Relaxed surfaces of ThNCl (P4/nmm)

Miller indices refer to the conventional cell with roughly a = 4.1 Å, c = 6.9 Å. A slab's termination, or an adsorbate's site, needn't be the most stable one. Unless it was free, the lattice is the bulk crystal's, which may come from another functional.

A (001) slab (4 Cl, 4 N and 4 Th atoms), relaxed in r2SCAN+rVV10:
12
Lattice="4.0753 0 0 0 4.0753 0 0 0 27.8258" pbc="T T F"
Cl 3.057 3.057 7.748
Th 1.019 1.019 9.287
N 3.057 1.019 10.441
N 1.019 3.057 10.441
Th 3.057 3.057 11.594
Cl 1.019 1.019 13.066
Cl 3.057 3.057 14.76
Th 1.019 1.019 16.232
N 3.057 1.019 17.384
N 1.019 3.057 17.384
Th 3.057 3.057 18.538
Cl 1.019 1.019 20.078

A (001) slab (6 Cl, 6 N and 6 Th atoms), relaxed in r2SCAN+rVV10 with the first 8 atoms held:
18
Lattice="4.0753 0 0 0 4.0753 0 0 0 34.7773" pbc="T T F"
Cl 1.019 1.019 13.064
Cl 3.057 3.057 14.762
Th 1.019 1.019 16.233
N 3.057 1.019 17.389
N 1.019 3.057 17.389
Th 3.057 3.057 18.544
Cl 1.019 1.019 20.016
Cl 3.057 3.057 21.713
Cl 3.057 3.057 7.748
Th 1.019 1.019 9.287
N 3.057 1.019 10.441
N 1.019 3.057 10.441
Th 3.057 3.057 11.594
Th 1.019 1.019 23.183
N 3.057 1.019 24.336
N 1.019 3.057 24.336
Th 3.057 3.057 25.49
Cl 1.019 1.019 27.029
